Relaxed structures from a DFT study of H on N's site at the threading screw (c-type) dislocation in GaN (P63mc)

They can include metastable forms and reference structures, such as a clean host or a free molecule. Learned potentials proposed many of the starting structures, and made any amorphous part.

The defect in the dipole's cell (Ga336HN335, charge -2), relaxed in r2SCAN:
672
Lattice="17.5781 -19.2567 2.5678 20.6375 19.2567 -2.5087 0 0 10.3674" pbc="T T T"
N 15.396 13.291 -1.373
N 16.968 10.534 -1.326
N 23.315 10.555 -1.308
N 24.902 13.319 -1.297
N 20.141 10.549 -1.238
N 18.559 13.306 -1.181
N 21.732 13.315 -1.16
N 23.31 16.084 -0.993
Ga 13.745 8.712 -0.898
Ga 26.523 8.71 -0.911
N 20.143 16.073 -0.947
Ga 15.35 11.454 -0.781
Ga 24.925 5.969 -0.687
Ga 16.94 8.705 -0.67
Ga 23.332 8.715 -0.673
Ga 24.93 11.462 -0.741
Ga 15.337 5.958 -0.644
Ga 20.136 8.713 -0.593
Ga 18.541 11.456 -0.609
Ga 21.737 11.461 -0.597
Ga 16.948 14.203 -0.56
Ga 18.535 5.964 -0.499
Ga 21.729 5.972 -0.509
Ga 20.139 14.205 -0.457
Ga 23.331 14.212 -0.512
N 4.266 3.244 -0.253
Ga 16.94 3.217 -0.314
Ga 20.131 3.223 -0.268
Ga 23.318 3.234 -0.342
Ga 18.545 16.951 -0.241
Ga 21.723 16.958 -0.227
N 32.911 3.207 -0.056
Ga 12.192 0.464 0.028
Ga 15.371 0.469 0.002
Ga 18.55 0.471 0.017
Ga 21.722 0.478 0.03
Ga 24.87 0.501 0.015
N 7.502 3.236 0.062
N 9.266 0.389 0.237
Ga 2.651 2.287 0.227
Ga 16.998 -2.284 0.332
Ga 23.381 -2.251 0.42
Ga 5.838 2.287 0.353
Ga 34.51 2.26 0.353
N 29.855 3.342 0.364
N 31.265 6.016 0.407
Ga 13.818 -2.285 0.485
N 9.052 5.96 0.514
N 28.276 -3.136 0.556
Ga 31.302 2.242 0.56
Ga 26.601 -2.136 0.688
N 10.617 8.716 0.716
N 29.651 8.725 0.698
N 29.792 -5.937 0.843
Ga 24.986 -4.977 0.822
N 8.95 -3.152 0.772
N 10.736 3.223 0.818
Ga 32.867 5.007 0.776
N 7.432 -5.933 0.908
Ga 12.24 -5.03 0.901
Ga 10.633 -2.249 0.937
Ga 9.052 2.388 0.879
Ga 7.396 5.038 0.88
N 28.055 5.931 0.877
N 12.215 5.956 0.987
N 26.484 8.717 1.045
Ga 10.648 -7.781 1.122
Ga 26.567 -7.757 1.109
N 13.787 8.708 1.058
Ga 28.15 -4.964 1.237
N 31.445 -3.197 1.175
Ga 29.733 4.981 1.205
Ga 8.984 7.79 1.165
N 15.391 11.443 1.173
N 24.902 11.487 1.215
N 5.823 -3.172 1.312
N 15.36 5.93 1.313
N 24.894 5.943 1.268
N 16.958 8.692 1.284
N 23.312 8.715 1.282
N 18.554 11.464 1.344
Ga 9.063 -4.995 1.354
N 26.361 3.13 1.381
Ga 10.579 5.033 1.403
N 21.71 5.954 1.445
N 20.132 8.709 1.361
N 21.728 11.475 1.357
N 16.981 14.223 1.394
N 23.316 14.246 1.444
Ga 7.478 -7.785 1.48
Ga 29.736 -7.77 1.474
N 34.561 -3.186 1.527
N 13.785 3.146 1.451
N 18.536 5.939 1.456
Ga 28.113 7.758 1.5
N 20.146 14.231 1.497
Ga 29.813 -2.264 1.602
H 29.434 0.272 1.574
N 16.944 3.173 1.642
N 23.232 3.195 1.612
Ga 12.158 7.8 1.554
Ga 31.347 -5.042 1.714
N 7.169 -0.378 1.661
N 20.103 3.186 1.686
Ga 26.525 10.542 1.699
Ga 13.75 10.551 1.667
N 18.559 16.989 1.714
N 21.726 16.997 1.728
Ga 5.881 -5.042 1.778
N 1.062 -0.417 1.848
N 4.184 -0.396 1.803
N 33.046 -0.398 1.847
Ga 26.522 4.979 1.797
Ga 24.933 7.786 1.832
Ga 7.402 -2.26 1.886
N 36.145 -0.423 1.909
Ga 13.743 5.036 1.882
Ga 15.34 7.792 1.854
Ga 16.949 10.532 1.906
Ga 23.337 10.547 1.921
Ga 15.368 13.263 1.861
Ga 24.934 13.304 1.931
N 12.237 0.296 1.984
N 15.386 0.399 1.957
N 18.537 0.421 1.971
N 21.67 0.421 1.984
N 24.745 0.39 1.954
Ga 27.602 1.618 1.972
Ga 18.54 7.794 2.006
Ga 21.735 7.802 2.001
Ga 20.141 10.545 1.992
Ga 18.545 13.288 2.049
N 30.022 -0.406 2.061
Ga 12.219 2.224 2.064
Ga 16.938 5.048 2.109
Ga 23.325 5.056 2.078
Ga 21.739 13.295 2.069
N 18.641 -16.02 2.24
Ga 4.261 -2.286 2.186
Ga 32.95 -2.295 2.16
N 2.641 2.35 2.183
Ga 20.133 5.053 2.168
Ga 23.331 16.049 2.235
N 15.452 -16.025 2.278
N 16.995 -2.338 2.287
N 20.174 -2.335 2.278
Ga 8.806 0.342 2.309
Ga 15.363 2.292 2.329
Ga 24.808 2.282 2.278
N 34.49 2.339 2.317
N 5.816 2.379 2.303
Ga 20.136 16.038 2.281
N 13.824 -2.361 2.437
N 23.361 -2.347 2.378
Ga 18.533 2.302 2.408
Ga 21.694 2.302 2.404
N 17.019 -13.287 2.486
N 20.224 -13.282 2.507
N 18.599 -5.077 2.494
N 13.812 -13.288 2.615
N 18.613 -10.549 2.603
N 17.008 -7.815 2.628
N 20.207 -7.811 2.626
N 15.411 -5.08 2.584
N 21.791 -5.077 2.555
Ga 2.624 0.46 2.586
Ga 5.728 0.472 2.584
N 31.272 2.385 2.562
N 23.432 -13.283 2.697
N 15.41 -10.552 2.666
N 21.817 -10.545 2.691
N 26.588 -2.377 2.661
Ga 16.974 -0.454 2.711
Ga 20.122 -0.452 2.719
Ga 34.576 0.443 2.676
Ga 31.581 0.528 2.701
Ga 37.701 0.453 2.659
N 32.86 5.081 2.739
Ga 17.046 -16.975 2.787
N 13.815 -7.812 2.782
N 23.406 -7.805 2.775
N 24.986 -5.066 2.775
Ga 13.829 -0.46 2.76
Ga 23.259 -0.45 2.759
Ga 26.463 -0.419 2.827
N 8.966 2.27 2.833
N 7.426 5.064 2.834
N 12.215 -10.521 2.876
N 25.016 -10.544 2.932
N 12.226 -5.094 2.854
N 10.674 -2.423 2.897
Ga 18.617 -14.22 3.049
Ga 18.594 -3.207 2.99
Ga 21.77 -3.203 3.04
Ga 4.214 3.215 2.974
Ga 15.427 -14.229 3.096
Ga 21.801 -14.217 3.147
N 10.606 -7.776 3.079
N 26.596 -7.792 3.065
Ga 15.431 -3.213 3.071
Ga 10.712 -0.538 3.112
N 9.031 7.775 3.124
Ga 17.018 -11.474 3.224
Ga 20.204 -11.465 3.24
Ga 17.018 -5.966 3.207
Ga 20.195 -5.957 3.197
N 28.184 -5.059 3.192
Ga 24.963 -3.177 3.237
Ga 32.884 3.203 3.164
N 29.635 4.999 3.181
Ga 15.427 -8.726 3.331
Ga 18.61 -8.716 3.258
Ga 21.793 -8.706 3.336
Ga 23.376 -5.945 3.338
N 9.008 -4.997 3.315
Ga 7.383 3.184 3.275
Ga 13.827 -11.477 3.356
Ga 23.386 -11.461 3.412
N 7.43 -7.762 3.438
N 29.781 -7.786 3.431
Ga 13.849 -5.978 3.378
Ga 12.295 -3.247 3.363
N 10.625 4.978 3.365
Ga 12.241 -8.706 3.55
N 29.881 -2.541 3.535
N 12.2 7.763 3.513
N 28.067 7.774 3.458
Ga 10.66 -11.463 3.635
Ga 24.971 -8.702 3.56
Ga 26.543 -5.939 3.643
Ga 31.278 5.919 3.621
N 13.785 10.541 3.624
Ga 10.651 -5.946 3.715
N 31.418 -5.092 3.663
N 5.847 -4.987 3.736
Ga 29.601 3.133 3.693
N 26.452 5.013 3.748
Ga 8.979 5.936 3.739
N 26.489 10.549 3.655
Ga 28.127 -3.212 3.763
N 7.432 -2.175 3.846
N 27.955 2.173 3.793
N 13.788 4.993 3.84
N 15.369 7.772 3.81
N 24.893 7.787 3.788
N 15.377 13.309 3.814
Ga 9.058 -8.714 3.876
Ga 28.146 -8.697 3.894
Ga 10.57 8.715 3.943
Ga 29.698 8.696 3.922
N 16.963 10.54 3.859
N 20.139 10.551 3.946
N 23.315 10.553 3.876
N 24.901 13.317 3.887
Ga 9.078 -3.175 3.977
Ga 29.751 -0.677 4.039
N 12.235 2.18 4.01
Ga 10.564 3.146 4.012
N 23.294 5.03 4.034
N 18.546 7.783 3.959
N 21.72 7.792 3.954
N 18.55 13.312 4.003
N 21.728 13.317 4.024
Ga 7.478 -5.945 4.136
Ga 29.735 -5.945 4.063
N 32.981 -2.272 4.112
N 4.263 -2.237 4.142
N 16.955 5.017 4.064
N 20.126 5.028 4.122
Ga 28.107 5.929 4.09
N 24.832 2.248 4.235
Ga 12.15 5.944 4.214
N 20.129 16.078 4.237
N 23.304 16.084 4.191
N 15.368 2.25 4.283
Ga 13.746 8.713 4.285
Ga 26.527 8.7 4.271
Ga 31.372 -3.297 4.427
N 18.536 2.266 4.363
N 21.697 2.27 4.36
Ga 15.343 11.464 4.402
Ga 24.931 11.459 4.442
Ga 5.901 -3.186 4.537
N 2.664 0.501 4.538
N 5.859 0.536 4.516
Ga 26.489 3.204 4.515
Ga 15.337 5.959 4.54
Ga 24.927 5.961 4.492
Ga 16.938 8.709 4.513
Ga 23.335 8.712 4.51
N 31.352 0.427 4.647
N 34.531 0.479 4.631
N 37.701 0.491 4.613
Ga 20.136 8.714 4.591
Ga 18.537 11.46 4.574
Ga 21.736 11.461 4.587
Ga 16.936 14.214 4.622
N 17.038 -16.918 4.745
N 13.764 -0.51 4.716
N 16.954 -0.493 4.665
N 20.122 -0.489 4.673
N 23.266 -0.495 4.716
Ga 13.734 3.207 4.674
Ga 18.535 5.966 4.685
Ga 21.732 5.97 4.673
Ga 20.133 14.208 4.727
Ga 23.329 14.211 4.672
Ga 34.523 -3.225 4.751
N 26.336 -0.552 4.831
Ga 23.311 3.228 4.847
N 18.58 -3.232 4.945
Ga 7.512 -0.407 4.902
Ga 27.976 0.42 4.901
N 4.263 3.245 4.932
Ga 16.939 3.218 4.87
Ga 20.127 3.225 4.918
Ga 18.525 16.955 4.944
N 18.618 -14.172 5.004
N 15.38 -3.235 5.027
N 21.777 -3.232 4.996
Ga 4.27 -0.454 5.038
Ga 21.714 16.959 4.957
N 15.421 -14.176 5.053
N 21.811 -14.164 5.101
Ga 1.075 -0.465 5.079
Ga 32.918 -0.498 5.098
Ga 36.11 -0.476 5.145
N 10.464 -0.407 5.091
N 32.839 3.219 5.124
N 17.012 -11.441 5.178
N 20.213 -11.436 5.194
N 18.608 -8.704 5.212
N 16.997 -5.97 5.161
N 20.2 -5.968 5.152
N 24.986 -3.236 5.201
Ga 12.191 0.464 5.213
Ga 15.369 0.47 5.187
Ga 18.544 0.472 5.204
Ga 21.706 0.48 5.219
Ga 24.845 0.493 5.222
N 7.501 3.237 5.247
N 13.809 -11.442 5.312
N 15.404 -8.707 5.285
N 21.812 -8.704 5.291
N 13.792 -5.966 5.334
N 23.406 -5.968 5.297
N 12.161 -3.211 5.327
N 23.414 -11.444 5.367
N 9.264 0.39 5.422
Ga 2.646 2.289 5.411
Ga 15.439 -16.055 5.509
Ga 18.62 -16.048 5.47
N 12.199 -8.704 5.506
N 25.014 -8.71 5.518
Ga 16.994 -2.285 5.517
Ga 20.176 -2.281 5.508
Ga 5.836 2.288 5.537
Ga 34.47 2.267 5.531
N 10.609 -11.466 5.593
N 26.61 -5.948 5.606
Ga 23.361 -2.27 5.599
N 31.238 5.971 5.578
Ga 17.017 -13.302 5.716
Ga 20.2 -13.293 5.737
N 10.588 -5.942 5.675
Ga 18.601 -5.037 5.725
N 28.217 -3.154 5.733
Ga 13.816 -2.286 5.669
Ga 31.254 2.243 5.74
N 29.58 3.209 5.707
N 9.053 5.962 5.698
Ga 13.83 -13.308 5.839
Ga 18.608 -10.545 5.833
N 9.018 -8.709 5.833
Ga 15.419 -5.042 5.815
Ga 21.786 -5.029 5.787
Ga 23.381 -13.295 5.924
Ga 15.421 -10.553 5.896
Ga 21.794 -10.539 5.922
N 28.194 -8.716 5.852
Ga 17.014 -7.795 5.859
Ga 20.2 -7.787 5.857
Ga 26.521 -2.227 5.884
N 10.618 8.72 5.9
N 29.65 8.723 5.879
Ga 13.829 -7.799 6.013
Ga 23.385 -7.78 6.007
N 29.782 -5.937 6.023
Ga 24.965 -5.01 6.01
N 8.948 -3.154 5.956
N 10.737 3.223 6.003
Ga 32.867 5.011 5.978
N 28.04 5.961 6.042
Ga 12.233 -10.558 6.104
N 7.431 -5.936 6.092
Ga 12.238 -5.032 6.086
Ga 10.631 -2.25 6.122
Ga 9.052 2.389 6.063
Ga 7.396 5.039 6.064
Ga 24.979 -10.542 6.161
N 12.216 5.957 6.171
N 13.787 8.71 6.241
N 26.481 8.723 6.228
Ga 10.646 -7.785 6.305
Ga 26.565 -7.765 6.293
Ga 8.985 7.793 6.35
Ga 28.141 -4.97 6.415
N 31.37 -3.152 6.366
Ga 29.706 5.017 6.381
N 24.891 5.949 6.447
N 15.389 11.45 6.355
N 24.901 11.488 6.398
Ga 9.061 -4.997 6.538
N 5.82 -3.173 6.496
N 26.465 3.169 6.465
N 15.362 5.929 6.497
N 16.959 8.693 6.467
N 20.134 8.706 6.544
N 23.311 8.715 6.464
N 18.554 11.463 6.527
N 21.728 11.474 6.54
N 13.79 3.145 6.635
Ga 10.58 5.034 6.587
N 18.541 5.937 6.639
N 21.718 5.946 6.628
N 16.984 14.224 6.576
N 23.317 14.245 6.627
Ga 7.478 -7.789 6.664
Ga 29.735 -7.768 6.656
N 34.528 -3.171 6.708
Ga 12.159 7.801 6.738
Ga 28.111 7.775 6.69
N 20.147 14.23 6.68
Ga 29.719 -2.173 6.761
N 7.167 -0.378 6.846
N 16.956 3.171 6.827
N 23.312 3.181 6.802
Ga 31.321 -5.017 6.895
N 28.246 0.366 6.889
Ga 28.13 2.315 6.937
N 20.134 3.181 6.873
Ga 26.524 10.546 6.883
Ga 13.751 10.553 6.851
N 18.569 16.987 6.896
N 21.731 16.996 6.911
Ga 5.88 -5.043 6.961
N 1.044 -0.416 7.033
N 4.177 -0.396 6.987
Ga 26.525 5.029 6.966
Ga 15.341 7.792 7.038
Ga 24.931 7.793 7.017
Ga 15.367 13.272 7.041
Ga 7.4 -2.261 7.07
N 32.904 -0.379 7.057
N 36.094 -0.417 7.098
N 15.398 0.399 7.142
Ga 13.745 5.036 7.066
Ga 16.948 10.534 7.088
Ga 23.337 10.547 7.105
Ga 24.934 13.304 7.114
N 12.242 0.295 7.168
N 18.566 0.42 7.158
N 21.747 0.425 7.171
N 24.956 0.419 7.187
Ga 12.224 2.224 7.249
Ga 18.541 7.793 7.189
Ga 21.737 7.799 7.184
Ga 20.141 10.543 7.176
Ga 18.547 13.287 7.232
Ga 32.906 -2.287 7.349
N 29.536 -0.263 7.253
Ga 16.942 5.047 7.293
Ga 23.334 5.053 7.266
Ga 21.74 13.293 7.252
N 18.632 -16.02 7.425
Ga 4.257 -2.287 7.369
N 2.636 2.35 7.366
Ga 20.139 5.051 7.353
Ga 23.334 16.048 7.418
N 15.425 -16.026 7.465
N 17.003 -2.336 7.471
N 20.193 -2.328 7.463
Ga 8.805 0.342 7.493
Ga 15.371 2.292 7.513
Ga 24.943 2.32 7.475
N 34.474 2.345 7.488
N 5.814 2.379 7.486
Ga 20.142 16.036 7.465
N 13.828 -2.361 7.62
N 23.399 -2.324 7.556
Ga 18.552 2.302 7.593
Ga 21.742 2.308 7.59
N 17.015 -13.287 7.67
N 20.223 -13.28 7.692
N 18.605 -5.072 7.679
N 21.804 -5.061 7.741
N 31.269 2.431 7.715
N 13.801 -13.291 7.798
N 15.408 -10.553 7.85
N 18.613 -10.547 7.787
N 17.009 -7.814 7.812
N 20.211 -7.805 7.811
N 15.413 -5.081 7.768
Ga 2.615 0.46 7.769
Ga 5.725 0.472 7.767
Ga 37.673 0.452 7.841
Ga 31.363 0.553 7.846
N 23.432 -13.281 7.881
N 21.819 -10.539 7.876
N 26.642 -2.31 7.861
Ga 13.836 -0.46 7.943
Ga 16.992 -0.453 7.894
Ga 20.168 -0.444 7.902
Ga 23.362 -0.426 7.934
Ga 34.501 0.448 7.855
N 32.857 5.088 7.933
Ga 17.031 -16.973 7.971
N 13.812 -7.817 7.966
N 23.413 -7.79 7.962
N 12.228 -5.094 8.038
N 25.007 -5.032 7.968
Ga 26.618 -0.375 8.008
N 8.965 2.269 8.017
N 7.426 5.065 8.017
N 12.204 -10.538 8.06
N 25.018 -10.538 8.117
N 10.676 -2.423 8.081
Ga 18.615 -14.22 8.234
Ga 18.607 -3.201 8.174
Ga 21.798 -3.182 8.224
Ga 4.212 3.215 8.158
Ga 15.421 -14.228 8.282
Ga 21.8 -14.215 8.331
N 10.606 -7.778 8.262
N 26.602 -7.779 8.251
Ga 15.436 -3.212 8.254
Ga 10.714 -0.538 8.294
N 29.639 5.119 8.314
N 9.031 7.777 8.308
Ga 17.018 -11.473 8.408
Ga 20.205 -11.462 8.424
Ga 18.613 -8.712 8.442
Ga 17.022 -5.963 8.39
Ga 20.205 -5.948 8.381
N 28.203 -5.032 8.379
Ga 25.003 -3.137 8.431
Ga 32.892 3.199 8.361
Ga 13.826 -11.478 8.541
Ga 15.428 -8.726 8.515
Ga 21.798 -8.698 8.521
Ga 23.391 -5.926 8.525
N 9.009 -4.998 8.498
Ga 12.297 -3.247 8.547
Ga 7.381 3.184 8.458
N 10.624 4.978 8.549
Ga 23.388 -11.458 8.596
N 7.431 -7.763 8.621
N 29.784 -7.779 8.614
Ga 13.849 -5.98 8.561
N 28.063 7.795 8.648
Ga 12.237 -8.714 8.732
Ga 24.977 -8.694 8.744
N 29.923 -2.418 8.728
N 12.199 7.763 8.696
Ga 10.648 -11.48 8.816
Ga 26.559 -5.923 8.829
N 31.414 -5.066 8.844
Ga 31.286 5.96 8.824
N 13.787 10.538 8.808
N 26.488 10.556 8.839
Ga 10.652 -5.947 8.899
N 5.848 -4.988 8.92
N 27.981 2.378 8.86
Ga 29.71 3.283 8.904
N 26.447 5.036 8.927
Ga 8.979 5.937 8.922
Ga 28.19 -3.189 8.954
N 7.434 -2.176 9.029
N 13.787 4.993 9.024
N 15.369 7.771 8.994
N 24.89 7.796 8.972
Ga 9.06 -8.715 9.06
Ga 28.148 -8.693 9.078
N 18.547 7.781 9.142
N 21.719 7.793 9.137
Ga 10.57 8.717 9.127
Ga 29.701 8.704 9.108
Ga 9.08 -3.175 9.16
N 12.235 2.18 9.194
Ga 10.563 3.146 9.194
N 16.954 5.017 9.247
N 23.291 5.038 9.217
Ga 7.479 -5.946 9.319
Ga 29.744 -5.94 9.253
N 33.008 -2.266 9.295
N 4.266 -2.238 9.325
N 20.126 5.028 9.306
Ga 28.108 5.948 9.284
Ga 29.674 -0.602 9.355
N 24.864 2.288 9.418
Ga 12.149 5.944 9.398
N 15.368 2.25 9.466
N 18.538 2.266 9.545
N 21.704 2.271 9.54
Ga 31.39 -3.269 9.605
Ga 5.903 -3.187 9.72
N 2.668 0.5 9.72
N 5.862 0.535 9.699
N 16.957 -0.492 9.847
N 31.36 0.432 9.798
N 34.549 0.484 9.8
N 37.71 0.49 9.793
Ga 26.525 3.241 9.785
N 17.03 -16.919 9.927
Ga 34.536 -3.227 9.938
N 13.765 -0.51 9.898
N 20.131 -0.486 9.852
N 23.285 -0.489 9.872
Ga 13.734 3.207 9.857
N 26.475 -0.393 9.959
N 18.587 -3.229 10.128
Ga 7.513 -0.408 10.084
N 15.418 -14.178 10.237
N 18.617 -14.173 10.188
N 15.384 -3.233 10.21
N 21.796 -3.221 10.18
Ga 4.273 -0.455 10.221
Ga 28.076 0.842 10.176
N 21.81 -14.164 10.285
N 17.001 -5.968 10.344
N 20.207 -5.963 10.334
Ga 1.08 -0.466 10.26
Ga 32.931 -0.487 10.251
Ga 36.119 -0.477 10.32
N 10.465 -0.408 10.273
N 17.013 -11.441 10.362
N 20.215 -11.434 10.378
N 18.611 -8.702 10.395
N 25.039 -3.174 10.389
N 13.812 -11.438 10.495
N 15.407 -8.705 10.469
N 21.818 -8.696 10.474
N 13.795 -5.962 10.517
N 23.423 -5.946 10.48
N 12.163 -3.21 10.509
N 23.415 -11.441 10.551
Ga 15.432 -16.06 10.69
Ga 18.615 -16.049 10.652
N 12.204 -8.694 10.687
N 25.018 -8.704 10.701
Ga 20.185 -2.278 10.689
N 10.619 -11.438 10.769
N 26.623 -5.934 10.787
Ga 17.016 -13.303 10.899
Ga 20.2 -13.292 10.92
N 10.59 -5.939 10.858
Ga 18.605 -5.035 10.908
Ga 13.832 -13.304 11.028
Ga 18.609 -10.544 11.017
N 9.02 -8.702 11.016
N 28.195 -8.712 11.036
Ga 17.017 -7.793 11.042
Ga 20.203 -7.784 11.04
Ga 15.422 -5.04 10.998
Ga 21.794 -5.021 10.969
Ga 23.381 -13.294 11.107
Ga 15.424 -10.551 11.08
Ga 21.796 -10.534 11.105
Ga 13.833 -7.793 11.196
Ga 23.392 -7.767 11.189
Ga 12.241 -10.544 11.289
Ga 24.98 -10.538 11.344
